Relaxed crystal structures

GaTeF (Pnnm), relaxed in r2SCAN+rVV10:
{"group": "Pnnm", "cell": {"a": 5.363, "b": 12.449, "c": 4.113}, "sites": [["Ga", "4g", 0.5106, 0.3237, 0], ["Te", "4g", 0.2991, 0.1333, 0], ["F", "4g", 0.267, 0.4223, 0]]}

GaTeF (Cmce), relaxed in r2SCAN+rVV10:
{"group": "Cmce", "cell": {"a": 7.635, "b": 17.579, "c": 4.731}, "sites": [["Ga", "8e", 0.25, 0.0773, 0.25], ["Te", "8f", 0, 0.149, 0.4826], ["F", "8d", 0.1701, 0, 0]]}

InOBr (Pmmn), relaxed in r2SCAN:
{"group": "Pmmn", "origin": 2, "cell": {"a": 4.072, "b": 3.644, "c": 8.969}, "sites": [["In", "2b", 0.25, 0.75, 0.1104], ["O", "2a", 0.25, 0.25, 0.9636], ["Br", "2a", 0.25, 0.25, 0.3286]]}

GaOBr (Pmmn), relaxed in r2SCAN:
{"group": "Pmmn", "origin": 2, "cell": {"a": 3.716, "b": 3.392, "c": 8.684}, "sites": [["Ga", "2b", 0.25, 0.75, 0.1033], ["O", "2a", 0.25, 0.25, 0.9597], ["Br", "2a", 0.25, 0.25, 0.314]]}

InOI (Pmmn), relaxed in r2SCAN:
{"group": "Pmmn", "origin": 2, "cell": {"a": 4.061, "b": 3.828, "c": 9.686}, "sites": [["In", "2b", 0.25, 0.75, 0.1004], ["O", "2a", 0.25, 0.25, 0.9724], ["I", "2a", 0.25, 0.25, 0.3233]]}

GaTeCl (Cmc21), relaxed in r2SCAN+rVV10:
{"group": "Cmc2_1", "cell": {"a": 4.088, "b": 14.453, "c": 5.836}, "sites": [["Ga", "4a", 0, 0.3121, 0.483], ["Te", "4a", 0, 0.1546, 0.2581], ["Cl", "4a", 0, 0.4264, 0.237]]}
